Relaxed surfaces of MgCd3Si4As8 (P1)

Miller indices refer to the conventional cell with roughly a = 6.9 Å, b = 8.2 Å, c = 6.6 Å, alpha = 90.0°, beta = 90.0°, gamma = 90.0°. A slab's termination, or an adsorbate's site, needn't be the most stable one. Unless it was free, the lattice is the bulk crystal's, which may come from another functional.

A (010) slab (16 As, 6 Cd, 2 Mg and 8 Si atoms), relaxed in r2SCAN with the first 15 atoms held:
32
Lattice="6.6783 0 0 0.0042 6.8969 0 0 0 29.1495" pbc="T T F"
As 2.634 4.161 11.319
Cd 6.668 4.087 11.464
Si 3.328 6.42 11.462
As 5.697 6.541 11.583
As 2.357 0.369 13.421
Si 6.663 0.47 13.549
Cd 3.34 2.812 13.506
As 5.979 2.739 13.666
As 5.991 6.189 15.483
Si 6.662 3.921 15.596
As 2.358 3.832 15.744
Cd 3.351 6.275 15.675
As 5.695 3.017 17.53
Mg 6.661 0.613 17.656
Si 3.325 2.964 17.694
As 6.153 6.304 6.91
As 2.343 3.771 7.371
Cd 3.704 6.019 7.736
Si 0.167 4.429 7.888
As 5.695 2.935 9.221
Mg 6.676 0.52 9.266
Si 3.306 3.004 9.378
As 2.605 0.732 9.556
As 2.586 0.727 17.836
As 2.657 4.176 19.617
Si 3.312 6.467 19.763
Cd 0.011 3.954 19.863
As 5.708 6.437 19.884
Si 0.179 1.006 21.257
Cd 3.72 2.569 21.457
As 2.345 0.327 21.777
As 6.165 2.869 22.288

A (010) slab (16 As, 6 Cd, 2 Mg and 8 Si atoms), relaxed in r2SCAN with the first 15 atoms held:
32
Lattice="6.6783 0 0 0.0042 6.8969 0 0 0 29.1288" pbc="T T F"
Mg 6.661 0.616 11.425
Si 3.324 2.966 11.463
As 2.588 0.721 11.625
As 2.634 4.161 13.381
Cd 6.668 4.087 13.526
Si 3.328 6.42 13.524
As 5.697 6.541 13.646
As 2.357 0.369 15.483
Si 6.663 0.47 15.611
Cd 3.34 2.812 15.568
As 5.979 2.739 15.729
As 5.991 6.189 17.545
Si 6.662 3.921 17.658
Cd 3.351 6.275 17.738
As 2.358 3.832 17.806
As 2.404 0.134 6.89
As 6.155 2.783 7.329
Cd 3.581 2.316 7.688
Si 0.456 0.706 7.823
As 5.95 6.173 9.207
Cd 3.247 6.338 9.342
Si 0.004 3.899 9.35
As 2.394 3.842 9.503
As 5.703 3.02 11.3
As 5.722 3.013 19.596
Mg 6.578 0.58 19.801
Si 3.339 2.989 19.772
As 2.555 0.74 19.964
Si 3.789 6.189 21.288
Cd 0.23 4.536 21.416
As 2.812 4.114 21.782
As 5.752 6.739 22.177

A (100) slab (16 As, 6 Cd, 2 Mg and 8 Si atoms), relaxed in r2SCAN with the first 16 atoms held:
32
Lattice="6.6783 0 0 -0.0009 8.2931 0 0 0 26.1451" pbc="T T F"
As 5.982 7.131 10.636
Cd 3.343 7.292 10.709
Si 3.327 3.104 10.863
As 5.698 3.268 10.916
As 2.36 5.054 11.73
Si 6.664 5.202 11.819
Cd 6.671 1.041 11.984
As 2.637 1.186 12.058
As 5.994 5.315 14.087
Cd 3.353 5.123 14.173
Si 3.331 1.044 14.317
As 5.7 0.922 14.438
As 2.364 7.378 15.163
Si 6.67 7.25 15.264
Mg 6.668 3.143 15.409
As 2.596 2.943 15.515
As 6.285 5.287 6.92
As 5.743 0.837 7.511
Cd 3.863 5.026 7.708
Si 3.585 0.806 8.144
As 2.335 7.195 8.104
Si 6.609 7.076 8.339
Mg 6.602 3.19 8.447
As 2.565 2.849 8.631
As 5.937 7.047 17.519
Cd 3.253 7.424 17.678
Si 3.286 2.97 17.794
As 5.701 3.094 17.955
Si 0.256 5 18.026
Cd 0.545 0.929 18.452
As 2.419 5.018 18.647
As 2.964 1.213 19.277

A (110) slab (16 As, 6 Cd, 2 Mg and 8 Si atoms), relaxed in r2SCAN with the first 12 atoms held:
32
Lattice="6.6783 0 0 0.0033 10.7876 0 0 0 24.0932" pbc="T T F"
Si 3.328 2.317 10.347
As 5.699 2.477 10.282
As 2.365 8.353 10.921
Si 6.671 8.319 11.08
As 5.995 6.079 11.412
Cd 3.354 5.986 11.601
Cd 6.672 1.447 12.528
As 2.638 1.607 12.492
As 5.987 9.679 12.9
Cd 3.348 9.85 12.854
Mg 6.669 5.253 13.817
As 2.597 5.167 14.027
As 2.807 8.217 6.965
As 6.148 4.909 7.475
Cd 0.475 7.32 7.651
Cd 3.803 5.968 7.869
As 2.775 0.829 8.597
Mg 0.228 0.64 8.923
Si 3.289 9.323 8.95
As 5.705 9.161 9.123
As 2.404 4.388 9.729
Si 6.678 4.567 9.683
Si 3.319 2.916 14.317
As 5.676 3.015 14.598
Si 6.642 8.847 15.005
Si 3.645 6.88 15.069
As 2.363 8.757 15.197
Si 0.248 1.475 15.681
As 5.801 6.793 15.793
Cd 3.671 10.758 16.236
As 2.344 2.21 16.343
As 6.185 10.377 16.775

A (120) slab (24 As, 9 Cd, 3 Mg and 12 Si atoms), relaxed in r2SCAN with the first 16 atoms held:
48
Lattice="6.6783 0 0 0.0075 16.0967 0 0 0 23.0919" pbc="T T F"
As 2.361 5.756 10.743
Si 6.661 1.769 10.885
Si 6.667 5.776 10.905
As 2.637 10.089 10.895
Mg 6.668 13.969 10.945
As 2.357 1.616 10.965
Cd 6.671 9.95 10.982
As 2.596 13.957 11.172
As 5.991 3.77 11.956
Cd 3.344 7.806 12.075
As 5.702 16.094 12.076
Cd 3.35 3.745 12.165
As 5.983 7.66 12.175
Si 3.331 11.951 12.182
Si 3.331 15.964 12.189
As 5.7 11.993 12.349
As 2.483 15.997 6.898
As 2.895 4.296 7.006
As 2.436 11.783 7.294
As 2.848 8.027 7.437
Cd 0.497 3.905 7.842
Si 0.543 15.926 7.92
Mg 0.335 7.998 7.952
Si 0.293 12.003 8.022
As 5.92 14.019 8.332
Cd 3.204 2.043 8.383
As 5.685 10.16 8.41
As 5.944 1.677 8.623
Si 3.302 5.974 8.572
Si 3.282 10.011 8.634
Cd 3.182 14.036 8.571
As 5.711 5.945 8.783
As 2.373 11.822 14.311
Si 6.63 7.703 14.437
As 2.604 16.07 14.443
Mg 6.54 3.686 14.545
Si 6.642 11.743 14.515
As 2.349 7.562 14.62
Cd 6.543 15.687 14.663
As 2.538 3.708 14.827
Si 3.62 5.717 15.044
Cd 3.726 9.747 15.104
Si 3.863 1.813 15.163
Cd 3.85 13.859 15.249
As 5.769 5.92 15.73
As 6.235 9.686 15.675
As 5.819 1.736 16.133
As 6.247 13.441 16.064

A (1-20) slab (24 As, 9 Cd, 3 Mg and 12 Si atoms), relaxed in r2SCAN with the first 16 atoms held:
48
Lattice="6.6783 0 0 -0.0093 16.0928 0 0 0 23.0922" pbc="T T F"
As 2.352 5.226 10.744
As 2.587 0.894 10.884
Si 6.656 5.225 10.917
Si 6.657 9.238 10.893
Mg 6.66 1.088 11.001
As 2.351 9.391 10.951
Cd 6.658 13.123 10.989
As 2.623 13.134 11.152
As 5.973 7.233 11.961
Cd 3.345 3.167 12.062
Cd 3.334 7.253 12.136
As 5.985 3.34 12.182
As 5.686 10.958 12.152
Si 3.318 11.125 12.193
Si 3.313 15.147 12.18
As 5.684 15.186 12.348
As 2.472 11.101 6.89
As 2.83 6.709 7.01
As 2.416 15.319 7.285
As 2.883 2.973 7.42
Mg 0.455 7.086 7.842
Si 0.534 11.174 7.919
Cd 0.365 3.037 7.971
Si 0.284 15.089 8.049
As 5.904 13.071 8.32
Cd 3.214 8.957 8.368
As 5.693 0.835 8.5
Cd 3.177 13.068 8.546
Si 3.287 0.976 8.641
Si 3.274 5.049 8.56
As 5.963 9.319 8.628
As 5.689 5.114 8.789
As 2.355 15.27 14.309
Si 6.618 3.287 14.448
As 2.578 11.014 14.447
Si 6.622 15.313 14.526
As 2.343 3.438 14.612
Cd 6.525 7.294 14.577
Mg 6.559 11.353 14.697
As 2.569 7.29 14.792
Cd 3.718 1.254 15.113
Si 3.624 5.271 15.058
Si 3.871 9.192 15.174
Cd 3.829 13.236 15.235
As 6.23 1.292 15.676
As 5.761 5.035 15.806
As 6.232 13.599 16.03
As 5.809 9.291 16.189
